Relaxed point defects in BaSeO3 (P21/m)

Each is one defect in a periodic cell, named by the atoms that it adds and removes. Nearby atoms may have rearranged, and its site needn't be the most stable one. Unless it was free, the lattice is the bulk crystal's, which may come from another functional.

One O vacancy (Ba12O35Se12, charge +2), loosely relaxed in r2SCAN:
59
Lattice="-7.0984 5.6601 -6.1615 -7.0984 -5.6601 -6.1615 -7.0069 5.6601 6.9789" pbc="T T T"
O -11.803 -0.109 -8.072
O -11.8 2.93 -8.07
Ba -9.422 1.409 -7.971
O -16.478 2.953 -7.738
Ba -14.142 1.41 -7.641
Se -11.86 -1.395 -6.948
Se -11.858 4.216 -6.946
O -8.814 -1.397 -6.814
O -8.81 4.254 -6.799
Se -16.574 4.279 -6.665
O -13.518 4.271 -6.553
O -18.24 4.311 -6.264
O -10.109 1.416 -5.208
Se -7.714 -4.251 -5.076
Se -6.992 1.415 -5.088
O -14.733 1.412 -4.968
Se -11.79 1.414 -4.873
O -7.284 -2.935 -4.157
Ba -9.503 -1.199 -4.081
Ba -9.505 4.022 -4.071
O -7.316 5.776 -4.113
O -7.125 0.101 -4.01
O -7.125 2.73 -4.013
O -11.92 0.099 -3.795
O -11.924 2.727 -3.791
Ba -14.203 4.269 -3.826
O -11.693 5.762 -3.816
O -16.535 2.734 -3.554
Ba -18.859 4.126 -3.522
O -16.614 5.751 -3.52
Ba -2.295 1.41 -1.938
O -4.597 -0.081 -1.804
O -4.598 2.903 -1.808
O -9.355 -0.057 -1.576
O -9.353 2.88 -1.568
O -9.388 5.53 -1.566
Ba -6.99 1.411 -1.469
Ba -11.733 1.413 -1.345
O -14.036 2.912 -1.257
O -14.039 5.563 -1.33
O -14.051 8.581 -1.308
Ba -11.711 7.075 -1.184
Se -9.482 4.204 -0.495
O -6.42 4.209 -0.39
Se -14.157 4.267 -0.224
Se -14.155 9.891 -0.217
O -11.147 4.162 -0.095
O -2.535 1.451 1.047
O -7.64 1.411 1.289
Se -4.404 1.42 1.35
Se -9.3 7.072 1.531
Se -9.328 1.411 1.58
O -12.32 7.075 1.55
Ba -7.108 4.215 2.339
O -4.615 2.725 2.359
O -9.516 2.729 2.644
Ba -11.76 4.361 2.643
O -9.439 5.751 2.606
O -6.931 5.571 4.893

One O vacancy (Ba12O35Se12, charge +1, atomic moments summing to 0.7 μB), loosely relaxed in r2SCAN:
59
Lattice="-7.0984 5.6601 -6.1615 -7.0984 -5.6601 -6.1615 -7.0069 5.6601 6.9789" pbc="T T T"
O -14.146 0.078 -10.302
O -11.777 -0.112 -8.042
Ba -9.427 1.415 -7.966
O -11.777 2.937 -8.045
O -16.465 2.927 -7.716
Ba -14.125 1.413 -7.641
Se -11.875 -1.411 -6.936
Se -11.877 4.236 -6.94
O -8.823 -1.432 -6.823
O -8.821 4.237 -6.832
Se -16.573 4.268 -6.662
O -13.543 4.249 -6.568
O -18.238 4.298 -6.265
Se -6.966 -4.239 -5.161
O -10.074 1.414 -5.238
Se -7.055 1.421 -5.097
O -14.729 1.418 -4.942
Se -11.742 1.414 -4.887
O -7.052 -2.906 -4.127
Ba -9.508 -1.404 -4.106
Ba -9.509 4.237 -4.11
O -7.183 0.1 -4.028
O -7.182 2.738 -4.024
O -11.869 0.094 -3.808
O -11.868 2.735 -3.809
Ba -14.197 4.271 -3.822
O -11.858 5.754 -3.759
O -16.511 2.731 -3.481
Ba -18.854 4.075 -3.514
O -16.654 5.753 -3.511
O -4.638 -0.075 -1.819
Ba -2.292 1.411 -1.771
O -4.632 2.9 -1.813
O -9.359 -0.092 -1.6
O -9.359 2.92 -1.6
O -9.366 5.56 -1.557
Ba -7.026 1.416 -1.486
Ba -11.707 1.414 -1.373
O -14.067 5.562 -1.319
O -14.06 8.582 -1.333
O -14.007 -0.086 -1.231
O -14.01 2.91 -1.243
Ba -11.725 7.073 -1.247
Se -9.473 4.221 -0.501
O -6.443 4.233 -0.404
Se -14.163 4.266 -0.216
Se -14.159 9.869 -0.218
O -11.139 4.191 -0.105
O -2.94 1.398 0.982
O -7.747 1.417 1.234
Se -4.617 1.41 1.327
O -12.378 7.079 1.538
Se -9.415 1.415 1.585
Se -9.291 7.076 1.6
Ba -7.098 4.217 2.337
O -4.75 2.736 2.39
Ba -11.758 4.418 2.644
O -9.558 2.737 2.651
O -9.41 5.76 2.679

One Ba vacancy (Ba11O36Se12, charge -2), relaxed in r2SCAN:
59
Lattice="-7.0984 5.6601 -6.1615 -7.0984 -5.6601 -6.1615 -7.0069 5.6601 6.9789" pbc="T T T"
O -11.699 -0.16 -7.96
O -11.702 2.989 -7.971
Ba -9.484 1.416 -7.947
O -16.668 2.969 -7.812
Se -11.818 -1.487 -6.922
O -8.818 -1.42 -6.865
O -8.819 4.249 -6.87
Se -11.822 4.312 -6.929
Se -16.589 4.216 -6.687
O -13.463 4.477 -6.506
O -18.232 4.367 -6.213
Se -7.022 -4.237 -5.255
O -10.059 1.427 -5.226
Se -7.043 1.424 -5.12
Se -11.737 1.419 -4.869
O -14.641 1.417 -4.553
O -7.204 -2.882 -4.262
O -7.2 5.716 -4.277
Ba -9.471 -1.458 -4.088
O -7.156 0.101 -4.052
Ba -9.471 4.294 -4.092
O -7.155 2.74 -4.043
Ba -14.187 4.209 -3.872
O -11.826 0.093 -3.785
O -11.833 2.74 -3.78
O -11.889 5.76 -3.78
O -16.636 2.753 -3.503
Ba -18.935 4.315 -3.494
O -16.565 5.758 -3.495
O -4.575 -0.048 -1.88
O -4.572 2.878 -1.879
Ba -2.282 1.415 -1.816
O -9.564 5.528 -1.658
O -9.307 -0.078 -1.546
Ba -6.97 1.416 -1.497
O -9.307 2.912 -1.542
O -14.069 8.572 -1.353
Ba -11.669 1.416 -1.257
O -14.012 2.939 -1.323
O -14.069 5.578 -1.349
Ba -11.735 7.074 -1.263
Se -9.488 4.283 -0.53
O -6.361 4.007 -0.337
Se -14.16 4.266 -0.26
Se -14.159 9.879 -0.258
O -11.132 4.138 -0.057
O -3.009 1.418 0.917
O -7.668 1.414 1.243
Se -4.673 1.417 1.306
O -12.328 1.427 1.454
O -12.395 7.085 1.451
Se -9.338 1.418 1.592
Se -9.236 7.078 1.632
Ba -7.087 4.286 2.289
O -4.79 2.734 2.384
O -9.465 2.74 2.664
Ba -11.839 4.183 2.663
O -9.537 5.744 2.661
O -6.91 5.549 4.843

One Ba vacancy (Ba11O36Se12, charge -1, atomic moments summing to 0.8 μB), loosely relaxed in r2SCAN:
59
Lattice="-7.0984 5.6601 -6.1615 -7.0984 -5.6601 -6.1615 -7.0069 5.6601 6.9789" pbc="T T T"
O -11.745 -0.148 -8.002
Ba -9.475 1.416 -7.95
O -11.743 2.977 -8.004
O -16.669 2.97 -7.831
Se -11.856 -1.469 -6.963
Se -11.861 4.298 -6.964
O -8.839 -1.414 -6.854
O -8.836 4.24 -6.857
Se -16.582 4.218 -6.709
O -13.485 4.466 -6.503
O -18.219 4.376 -6.22
Se -6.982 -4.241 -5.156
O -10.073 1.422 -5.237
Se -7.037 1.423 -5.12
Se -11.751 1.416 -4.874
O -14.61 1.417 -4.537
O -7.192 -2.871 -4.21
O -7.186 5.704 -4.219
Ba -9.496 -1.415 -4.089
O -7.145 0.099 -4.051
Ba -9.496 4.25 -4.092
O -7.147 2.742 -4.046
O -11.837 0.092 -3.789
O -11.843 2.74 -3.788
Ba -14.187 4.217 -3.846
O -11.873 5.758 -3.805
O -16.613 2.747 -3.504
Ba -18.888 4.243 -3.537
O -16.566 5.758 -3.486
O -4.589 -0.047 -1.883
O -4.586 2.876 -1.883
Ba -2.277 1.414 -1.826
O -9.565 5.527 -1.676
O -9.309 -0.076 -1.567
O -9.307 2.913 -1.563
Ba -7 1.417 -1.498
Ba -11.666 1.419 -1.276
O -14.016 2.925 -1.266
O -14.071 5.57 -1.335
Ba -11.734 7.073 -1.274
O -14.067 8.581 -1.338
Se -9.479 4.284 -0.549
O -6.38 4.019 -0.336
Se -14.176 4.273 -0.232
Se -14.173 9.874 -0.232
O -11.116 4.129 -0.059
O -2.987 1.418 0.895
O -7.674 1.418 1.243
Se -4.653 1.418 1.285
O -12.322 1.427 1.474
O -12.386 7.084 1.451
Se -9.338 1.421 1.605
Se -9.202 7.077 1.625
Ba -7.087 4.278 2.316
O -4.774 2.735 2.359
Ba -11.791 4.252 2.621
O -9.466 2.742 2.678
O -9.514 5.748 2.66
O -6.914 5.565 4.898

One Se vacancy (Ba12O36Se11, charge -4), loosely relaxed in r2SCAN:
59
Lattice="-7.0984 5.6601 -6.1615 -7.0984 -5.6601 -6.1615 -7.0069 5.6601 6.9789" pbc="T T T"
Ba -14.156 1.42 -8.138
Ba -9.426 1.416 -7.984
O -11.719 -0.09 -7.908
O -11.718 2.92 -7.904
O -16.537 2.896 -7.675
Se -11.851 -1.463 -6.914
O -8.871 -1.418 -6.912
O -8.871 4.24 -6.911
Se -11.852 4.29 -6.906
Se -16.663 4.245 -6.654
O -13.512 4.379 -6.524
O -18.35 4.28 -6.384
O -10.105 1.415 -5.239
Se -7.053 1.422 -5.149
O -14.769 1.415 -4.982
Se -11.771 1.415 -4.832
Ba -9.304 -1.577 -4.109
O -7.143 0.124 -4.071
O -7.142 2.717 -4.068
Ba -9.307 4.412 -4.11
O -7.18 -2.638 -3.856
Ba -14.235 4.388 -3.869
O -7.177 5.473 -3.86
O -11.882 0.094 -3.753
O -11.885 2.737 -3.754
O -11.837 5.76 -3.76
Ba -19.098 4.545 -3.566
O -16.532 2.743 -3.494
O -16.54 5.744 -3.452
O -4.619 -0.095 -1.871
O -4.617 2.924 -1.88
Ba -2.327 1.414 -1.835
O -9.355 -0.115 -1.578
O -9.354 2.945 -1.579
O -9.438 5.595 -1.52
Ba -7.037 1.414 -1.417
O -14.047 2.9 -1.281
O -14.046 5.552 -1.295
Ba -11.743 7.075 -1.257
O -14.045 8.596 -1.3
Ba -11.723 1.415 -1.217
Se -9.562 4.247 -0.496
O -6.412 4.109 -0.371
Se -14.197 4.224 -0.225
O -11.249 4.214 -0.224
Se -14.197 9.918 -0.224
O -3.049 1.416 0.843
Se -4.706 1.417 1.312
O -7.453 1.418 1.394
O -12.417 7.083 1.367
O -11.376 1.417 1.528
Se -9.52 1.419 1.606
Se -9.317 7.077 1.594
Ba -7.136 4.105 2.29
O -4.737 2.734 2.401
Ba -12.001 3.949 2.599
O -9.44 2.752 2.71
O -9.434 5.754 2.671
O -6.948 5.587 4.887

One Se vacancy (Ba12O36Se11, charge -3, atomic moments summing to 0.9 μB), loosely relaxed in r2SCAN:
59
Lattice="-7.0984 5.6601 -6.1615 -7.0984 -5.6601 -6.1615 -7.0069 5.6601 6.9789" pbc="T T T"
O -14.289 0.102 -10.103
Ba -9.404 1.416 -7.985
O -11.721 -0.085 -7.936
Ba -14.135 1.418 -7.911
O -11.72 2.917 -7.933
O -16.506 2.898 -7.689
Se -11.859 -1.45 -6.926
O -8.865 -1.428 -6.887
Se -11.86 4.279 -6.919
O -8.863 4.25 -6.885
Se -16.638 4.245 -6.659
O -13.531 4.319 -6.564
O -18.32 4.255 -6.358
O -10.085 1.416 -5.251
Se -7.068 1.422 -5.098
O -14.81 1.414 -4.985
Se -11.745 1.415 -4.837
Ba -9.355 -1.614 -4.116
Ba -9.356 4.449 -4.117
O -7.157 0.098 -4.029
O -7.157 2.742 -4.027
O -7.193 -2.929 -3.941
Ba -14.229 4.374 -3.868
O -11.849 0.088 -3.765
O -11.851 2.743 -3.766
O -11.841 5.758 -3.756
Ba -19.048 4.589 -3.589
O -16.568 2.748 -3.503
O -16.529 5.744 -3.473
O -4.638 -0.103 -1.875
O -4.637 2.933 -1.883
Ba -2.341 1.414 -1.837
O -9.36 -0.123 -1.595
O -9.359 2.955 -1.594
O -9.407 5.593 -1.534
Ba -7.05 1.416 -1.396
O -14.057 2.904 -1.294
O -14.046 5.548 -1.278
O -14.043 8.6 -1.281
Ba -11.722 1.415 -1.222
Ba -11.746 7.075 -1.229
Se -9.54 4.249 -0.5
O -6.431 4.169 -0.408
Se -14.193 4.214 -0.219
O -11.22 4.24 -0.197
Se -14.19 9.93 -0.215
O -3.062 1.417 0.851
Se -4.721 1.417 1.319
O -7.439 1.417 1.396
O -12.437 7.082 1.419
O -11.36 1.417 1.516
Se -9.488 1.416 1.58
Se -9.363 7.077 1.591
Ba -7.13 4.119 2.29
O -4.743 2.736 2.405
Ba -11.951 3.905 2.575
O -9.429 2.75 2.687
O -9.472 5.748 2.662
O -6.956 5.583 4.874

One interstitial O atom (Ba12O37Se12, charge -2), loosely relaxed in r2SCAN:
61
Lattice="-7.0984 5.6601 -6.1615 -7.0984 -5.6601 -6.1615 -7.0069 5.6601 6.9789" pbc="T T T"
O -14.255 0.073 -10.214
O -11.803 2.908 -8.047
O -11.835 -0.096 -7.908
Ba -9.39 1.326 -7.813
Ba -14.202 1.389 -7.686
O -16.445 3.015 -7.677
Se -11.924 4.209 -6.955
Se -11.871 -1.46 -6.895
O -8.812 4.329 -6.845
O -8.803 -1.394 -6.735
O -13.591 4.211 -6.569
Se -16.575 4.349 -6.624
O -18.234 4.335 -6.246
Se -7.116 -4.255 -5.107
O -10.109 1.359 -5.114
Se -6.965 1.435 -5.091
O -14.791 1.274 -4.965
Se -11.794 1.393 -4.798
Ba -9.51 -1.355 -4.056
Ba -9.531 4.306 -4.126
O -7.258 -2.939 -4.029
O -7.097 0.095 -4.043
O -7.108 2.753 -4.019
O -11.928 5.771 -3.868
O -11.954 0.061 -3.753
Ba -14.238 4.292 -3.771
O -11.913 2.725 -3.745
O -16.554 2.664 -3.562
Ba -18.815 4.296 -3.521
O -16.443 5.584 -3.118
O -4.593 2.926 -1.857
O -4.688 -0.095 -1.814
Ba -2.317 1.369 -1.819
O -9.295 3.105 -1.806
O -9.367 5.709 -1.829
O -9.365 -0.02 -1.577
Ba -7.099 1.492 -1.469
O -14.021 -0.069 -1.336
O -14.099 2.935 -1.275
Ba -11.677 7.106 -1.3
O -14.036 8.603 -1.263
Ba -11.628 1.579 -1.17
O -14.007 5.585 -1.192
Se -9.567 4.346 -0.622
O -11.294 4.555 -0.567
O -6.428 4.076 -0.343
Se -14.147 4.235 -0.171
Se -14.146 9.956 -0.237
O -9.994 2.823 0.633
O -3.023 1.445 0.882
O -7.75 1.281 1.331
Se -4.689 1.456 1.265
O -12.467 1.464 1.488
O -12.311 7.126 1.504
Se -9.355 6.977 1.563
Se -9.433 1.293 1.799
Ba -7.235 4.11 2.315
O -4.78 2.757 2.365
Ba -11.667 4.056 2.468
O -9.495 5.693 2.687
O -9.416 2.515 3.032

One interstitial O atom (Ba12O37Se12, charge -1, atomic moments summing to 0.8 μB), loosely relaxed in r2SCAN:
61
Lattice="-7.0984 5.6601 -6.1615 -7.0984 -5.6601 -6.1615 -7.0069 5.6601 6.9789" pbc="T T T"
O -11.77 2.918 -8.043
O -11.811 -0.085 -7.919
Ba -9.388 1.369 -7.788
Ba -14.146 1.446 -7.677
O -16.464 2.995 -7.666
Se -11.91 4.242 -6.979
Se -11.886 -1.444 -6.899
O -8.831 4.286 -6.857
O -8.82 -1.379 -6.762
O -13.574 4.224 -6.581
Se -16.581 4.341 -6.625
O -18.241 4.356 -6.243
Se -7.129 -4.268 -5.09
O -10.09 1.421 -5.123
Se -6.984 1.404 -5.102
O -14.79 1.349 -4.955
Se -11.774 1.413 -4.82
Ba -9.538 4.289 -4.171
Ba -9.498 -1.375 -4.061
O -7.236 -2.932 -4.03
O -7.1 0.081 -4.033
O -7.135 2.738 -4.049
O -7.205 5.737 -4.011
O -11.911 0.087 -3.76
O -11.931 2.746 -3.774
Ba -14.226 4.256 -3.801
O -11.911 5.769 -3.82
O -16.589 2.684 -3.542
Ba -18.884 4.286 -3.526
O -16.508 5.629 -3.157
O -4.697 -0.09 -1.873
O -4.636 2.933 -1.854
Ba -2.345 1.383 -1.825
O -9.35 3.087 -1.817
O -9.326 5.701 -1.736
O -9.362 -0.038 -1.587
Ba -7.094 1.48 -1.495
O -14.119 2.927 -1.292
Ba -11.703 7.096 -1.271
Ba -11.711 1.498 -1.229
O -14.033 5.572 -1.25
O -13.998 8.6 -1.228
Se -9.53 4.349 -0.672
O -6.451 4.136 -0.355
O -11.232 4.483 -0.445
Se -14.169 4.237 -0.203
Se -14.16 9.955 -0.216
O -10.067 2.451 0.653
O -3.023 1.419 0.894
Se -4.684 1.442 1.291
O -7.672 1.323 1.351
O -12.482 1.406 1.502
O -12.329 7.092 1.493
Se -9.363 7.018 1.557
Se -9.316 1.388 1.849
O -4.762 2.752 2.381
Ba -7.134 4.209 2.356
Ba -11.699 4.075 2.477
O -9.492 5.7 2.64
O -9.301 2.615 3.04
O -6.951 5.584 4.834

One interstitial Ba atom (Ba13O36Se12, charge +2), loosely relaxed in r2SCAN:
61
Lattice="-7.0984 5.6601 -6.1615 -7.0984 -5.6601 -6.1615 -7.0069 5.6601 6.9789" pbc="T T T"
O -14.204 0.109 -10.282
Ba -11.767 1.413 -9.742
O -11.689 -0.152 -7.862
O -11.681 2.971 -7.853
Ba -9.17 1.41 -7.694
O -16.434 2.917 -7.717
Ba -14.264 1.419 -7.469
Se -11.895 -1.538 -6.876
Se -11.894 4.361 -6.876
O -8.802 -1.385 -6.775
O -8.802 4.199 -6.776
Se -16.598 4.236 -6.642
O -13.562 4.281 -6.557
O -18.264 4.162 -6.28
Se -7.279 -4.238 -5.213
O -10.018 1.409 -5.145
Se -7.162 1.414 -5.058
Se -11.712 1.412 -4.887
O -14.713 1.416 -4.845
O -7.119 -2.942 -4.096
Ba -9.539 -1.445 -4.061
Ba -9.537 4.276 -4.064
O -7.249 0.097 -4.001
O -7.248 2.728 -3.996
O -11.884 0.083 -3.835
O -11.881 2.746 -3.84
Ba -14.178 4.257 -3.787
Ba -18.941 3.868 -3.655
O -16.625 5.769 -3.654
O -11.875 5.753 -3.746
O -16.552 2.731 -3.463
O -4.697 -0.064 -1.88
O -4.694 2.882 -1.873
Ba -2.332 1.411 -1.768
O -9.329 5.575 -1.566
O -9.404 -0.102 -1.548
Ba -7.079 1.413 -1.479
O -9.403 2.934 -1.545
Ba -11.758 1.415 -1.39
O -14.111 2.928 -1.335
O -14.024 5.567 -1.266
Ba -11.711 7.073 -1.282
O -14.022 8.576 -1.268
Se -9.497 4.261 -0.485
O -6.464 4.197 -0.392
Se -14.154 4.214 -0.226
Se -14.153 9.924 -0.222
O -11.164 4.341 -0.127
O -2.967 1.41 0.996
O -12.718 1.444 1.066
O -7.518 1.415 1.326
Se -4.643 1.412 1.347
Se -9.199 1.418 1.434
O -12.481 7.076 1.525
Se -9.287 7.076 1.632
O -4.776 2.734 2.413
Ba -7.08 4.233 2.376
O -9.53 2.728 2.504
Ba -11.848 4.617 2.496
O -9.454 5.76 2.698
O -7.009 5.556 4.838

One interstitial Ba atom (Ba13O36Se12, charge +1, atomic moments summing to 0.6 μB), loosely relaxed in r2SCAN:
61
Lattice="-7.0984 5.6601 -6.1615 -7.0984 -5.6601 -6.1615 -7.0069 5.6601 6.9789" pbc="T T T"
O -14.13 0.148 -10.178
Ba -11.81 1.412 -9.722
O -11.684 -0.154 -7.819
O -11.678 2.977 -7.82
Ba -9.125 1.411 -7.709
O -16.473 2.914 -7.72
Ba -14.311 1.416 -7.534
Se -11.895 -1.553 -6.863
Se -11.894 4.375 -6.862
O -8.871 -1.356 -6.847
O -8.863 4.19 -6.842
Se -16.609 4.235 -6.644
O -13.565 4.311 -6.542
O -18.272 4.183 -6.275
Se -7.246 -4.233 -5.319
O -9.995 1.41 -5.168
Se -7.16 1.409 -5.078
O -14.726 1.413 -4.857
Se -11.686 1.414 -4.908
Ba -9.475 -1.507 -4.092
Ba -9.468 4.338 -4.092
O -7.041 -2.976 -4.005
O -7.256 0.098 -4.011
O -7.256 2.722 -4.012
O -11.857 0.078 -3.858
O -11.853 2.75 -3.859
Ba -14.174 4.247 -3.771
Ba -18.975 3.885 -3.663
O -11.878 5.753 -3.734
O -16.617 5.766 -3.633
O -16.562 2.733 -3.471
O -4.698 -0.062 -1.882
O -4.696 2.884 -1.883
Ba -2.322 1.415 -1.756
O -9.401 -0.109 -1.557
O -9.4 2.936 -1.551
O -9.369 5.572 -1.564
Ba -7.08 1.412 -1.49
Ba -11.757 1.415 -1.404
O -14.119 2.922 -1.367
Ba -11.75 7.07 -1.252
O -13.999 5.536 -1.219
O -13.995 8.614 -1.215
Se -9.508 4.256 -0.483
O -6.468 4.164 -0.382
Se -14.199 4.151 -0.188
Se -14.192 10 -0.191
O -11.171 4.317 -0.116
O -2.989 1.412 0.992
O -12.619 1.434 1.054
O -7.527 1.415 1.325
Se -4.661 1.411 1.356
Se -9.209 1.416 1.454
O -12.474 7.072 1.535
Se -9.299 7.075 1.625
O -4.781 2.731 2.426
Ba -7.076 4.241 2.388
O -9.52 2.726 2.527
Ba -11.877 4.596 2.495
O -9.465 5.757 2.69
O -7.019 5.57 4.793

One interstitial Se atom (Ba12O36Se13, charge +4), loosely relaxed in r2SCAN:
61
Lattice="-7.0984 5.6601 -6.1615 -7.0984 -5.6601 -6.1615 -7.0069 5.6601 6.9789" pbc="T T T"
O -11.669 3.169 -8.162
O -11.926 -0.09 -8.086
Ba -9.394 1.372 -7.945
O -16.412 2.941 -7.87
Ba -14.049 1.667 -7.736
Se -12.087 -1.415 -7.059
O -8.818 -1.384 -6.902
Se -16.563 4.23 -6.77
Se -11.765 4.223 -6.817
O -8.85 4.179 -6.787
O -13.45 4.3 -6.549
O -18.235 4.213 -6.424
O -10.077 1.382 -5.283
Se -7.081 1.535 -5.147
Se -7.726 -4.316 -5.046
Se -11.758 1.411 -4.967
O -14.614 1.685 -5.048
O -7.33 -2.94 -4.213
Ba -9.479 -1.218 -4.178
O -7.155 0.197 -4.078
Ba -9.531 4.014 -4.117
O -11.94 0.03 -3.985
O -7.157 2.796 -4.018
O -7.463 5.78 -3.96
Ba -4.618 -0.373 -3.882
O -11.843 2.646 -3.793
O -11.644 5.781 -3.815
Ba -18.915 4.205 -3.675
Ba -14.028 4.179 -3.746
O -16.551 2.736 -3.538
O -16.374 5.617 -3.474
O -4.762 2.927 -1.924
O -9.324 -0.081 -1.651
O -9.148 2.898 -1.582
Ba -11.773 1.216 -1.455
Ba -6.982 1.283 -1.482
O -4.412 0.107 -1.367
O -9.307 5.512 -1.331
O -13.944 5.597 -1.266
O -14.097 8.58 -1.339
O -13.919 2.954 -1.221
Ba -11.706 7.195 -1.231
Se -8.902 4.137 -0.516
O -6.744 4.19 -0.5
Se -14.125 4.298 -0.179
Se -14.215 9.891 -0.24
O -11.21 3.411 0.287
O -2.596 1.514 0.991
O -12.06 1.088 1.338
Se -9.169 1.041 1.43
O -7.57 1.538 1.368
Se -4.396 1.461 1.351
O -12.411 7.238 1.439
Se -9.17 7.205 1.436
Se -11.625 2.648 1.72
O -9.919 2.461 2.385
O -4.596 2.756 2.391
Ba -7.009 4.201 2.421
O -9.204 5.788 2.408
O -7.051 5.561 4.849
Ba -9.163 7.309 5.099

One interstitial Se atom (Ba12O36Se13, charge +3, atomic moments summing to 0.7 μB), loosely relaxed in r2SCAN:
61
Lattice="-7.0984 5.6601 -6.1615 -7.0984 -5.6601 -6.1615 -7.0069 5.6601 6.9789" pbc="T T T"
O -11.753 -0.068 -8.2
O -11.662 3.136 -8.125
Ba -9.362 1.376 -7.983
O -16.314 2.956 -7.935
Ba -14.027 1.49 -7.713
Se -11.828 -1.355 -7.07
O -8.834 -1.283 -6.98
Se -16.467 4.227 -6.81
Se -11.791 4.251 -6.834
O -8.796 4.379 -6.776
O -18.14 4.166 -6.456
O -13.461 4.211 -6.508
O -10.047 1.427 -5.269
Se -7.103 1.597 -5.176
Se -7.797 -4.328 -5.106
O -14.595 1.413 -5.009
Se -11.723 1.404 -4.918
O -7.307 -2.928 -4.343
Ba -9.462 -1.206 -4.191
O -7.235 0.304 -4.069
O -7.137 2.88 -4.066
Ba -9.539 4.045 -4.074
Ba -4.798 -0.573 -4.025
O -7.553 5.833 -3.959
O -11.864 0.047 -3.905
O -11.644 5.821 -3.88
O -11.822 2.648 -3.754
Ba -13.999 4.165 -3.753
O -16.407 2.729 -3.586
Ba -18.771 4.061 -3.635
O -16.288 5.544 -3.578
O -4.581 2.933 -1.92
O -9.256 -0.054 -1.654
O -9.363 5.633 -1.573
O -4.553 0.1 -1.48
Ba -7.012 1.579 -1.48
O -9.444 2.944 -1.424
O -13.906 5.628 -1.353
O -14.155 8.638 -1.384
Ba -11.729 1.266 -1.332
Ba -11.713 7.282 -1.307
O -13.93 2.98 -1.202
O -6.39 4.259 -0.505
Se -9.535 4.354 -0.476
Se -14.174 9.959 -0.292
Se -14.138 4.366 -0.216
O -2.61 1.608 0.94
O -11.751 3.243 0.928
Se -4.427 1.504 1.293
O -11.955 0.733 1.411
Se -9.089 1.06 1.405
O -7.49 1.566 1.372
O -12.432 7.218 1.406
Se -9.16 7.11 1.47
Se -11.713 2.178 2.188
O -4.622 2.792 2.338
Ba -7.03 4.276 2.261
O -9.842 2.355 2.456
O -9.335 5.779 2.542
O -6.97 5.598 4.767
Ba -9.181 7.217 5.063

O in place of one Ba atom (Ba11O37Se12, charge +2, atomic moments summing to 1.7 μB), loosely relaxed in r2SCAN:
60
Lattice="-7.0984 5.6601 -6.1615 -7.0984 -5.6601 -6.1615 -7.0069 5.6601 6.9789" pbc="T T T"
O -14.798 2.262 -8.34
O -11.85 -0.085 -8.072
O -16.172 2.693 -8.086
Ba -9.433 1.39 -7.979
O -11.721 2.956 -7.99
Se -11.994 -1.387 -7.04
Se -11.899 4.286 -7.007
O -8.865 -1.429 -6.87
Se -16.306 4.09 -6.759
O -8.863 4.213 -6.806
O -13.485 4.424 -6.475
O -17.922 3.819 -6.435
O -10.125 1.388 -5.279
Se -7.02 1.386 -5.086
Se -7.151 -4.186 -4.94
Se -11.795 1.434 -4.863
O -14.553 1.438 -4.489
Ba -9.614 -1.283 -4.252
O -7.157 5.674 -4.184
Ba -9.497 4.205 -4.105
O -7.149 0.046 -4.036
O -7.134 2.699 -4.007
O -11.875 0.125 -3.756
O -11.831 2.761 -3.786
Ba -14.162 4.251 -3.756
O -11.82 5.76 -3.815
Ba -18.861 4.144 -3.604
O -16.624 5.712 -3.563
O -16.585 2.743 -3.485
O -7.278 -2.864 -3.43
O -4.645 2.92 -1.87
O -4.592 -0.033 -1.848
Ba -2.252 1.446 -1.802
O -9.478 5.509 -1.679
O -9.254 -0.229 -1.593
O -9.315 2.861 -1.591
Ba -7.007 1.434 -1.486
Ba -11.729 1.468 -1.275
O -14.052 5.567 -1.26
Ba -11.736 6.989 -1.263
O -14.062 8.579 -1.287
O -14.003 2.931 -1.238
O -13.988 -0.087 -1.12
Se -9.431 4.24 -0.59
O -6.477 4.088 -0.312
Se -14.186 4.254 -0.182
Se -14.194 9.841 -0.156
O -11.051 4.132 -0.051
O -2.955 1.494 0.921
O -7.705 1.365 1.195
Se -4.615 1.457 1.323
O -12.367 7.048 1.491
Se -9.365 1.408 1.571
O -12.557 1.763 1.65
Se -9.141 7.074 1.656
O -4.737 2.753 2.43
Ba -7.082 4.252 2.407
Ba -11.703 4.316 2.594
O -9.461 2.706 2.67
O -9.455 5.744 2.688

O in place of one Ba atom (Ba11O37Se12, charge -2), relaxed in r2SCAN:
60
Lattice="-7.0984 5.6601 -6.1615 -7.0984 -5.6601 -6.1615 -7.0069 5.6601 6.9789" pbc="T T T"
O -11.754 -0.243 -8.203
O -11.765 3.068 -8.207
Ba -9.654 1.418 -7.978
O -16.721 2.951 -7.831
Se -11.907 -1.415 -6.995
Se -11.912 4.243 -7.002
O -8.874 -1.394 -6.878
O -8.873 4.209 -6.879
Se -16.635 4.213 -6.722
O -13.557 4.433 -6.597
O -18.281 4.384 -6.265
O -12.316 1.416 -6.047
Se -7.027 -4.234 -5.28
Se -7.076 1.422 -5.155
O -9.879 1.411 -4.955
Se -11.521 1.414 -4.643
O -14.661 1.422 -4.402
O -7.217 -2.881 -4.292
O -7.216 5.72 -4.309
Ba -9.452 -1.519 -4.093
O -7.17 0.101 -4.083
O -7.169 2.739 -4.077
Ba -9.449 4.359 -4.094
Ba -14.231 4.201 -3.92
O -11.929 5.754 -3.829
O -11.824 0.075 -3.692
O -11.818 2.755 -3.694
Ba -18.968 4.262 -3.582
O -16.704 2.757 -3.511
O -16.577 5.755 -3.537
O -4.605 -0.015 -1.814
Ba -2.326 1.415 -1.824
O -4.604 2.839 -1.801
O -9.608 5.552 -1.673
O -9.343 -0.089 -1.585
O -9.339 2.93 -1.579
Ba -6.993 1.416 -1.529
O -14.154 5.59 -1.409
O -14.145 8.566 -1.415
O -14.057 2.951 -1.328
Ba -11.808 7.071 -1.313
Ba -11.707 1.42 -1.16
Se -9.53 4.293 -0.56
O -6.454 4.06 -0.43
Se -14.22 4.3 -0.295
Se -14.217 9.846 -0.29
O -11.179 4.129 -0.108
O -3.016 1.411 0.925
O -7.677 1.421 1.202
Se -4.694 1.414 1.257
O -12.427 7.081 1.401
O -12.33 1.428 1.461
Se -9.345 1.418 1.56
Se -9.245 7.079 1.646
Ba -7.133 4.293 2.24
O -4.828 2.738 2.329
O -9.481 2.74 2.627
Ba -11.867 4.238 2.579
O -9.6 5.741 2.652
O -6.96 5.541 4.846
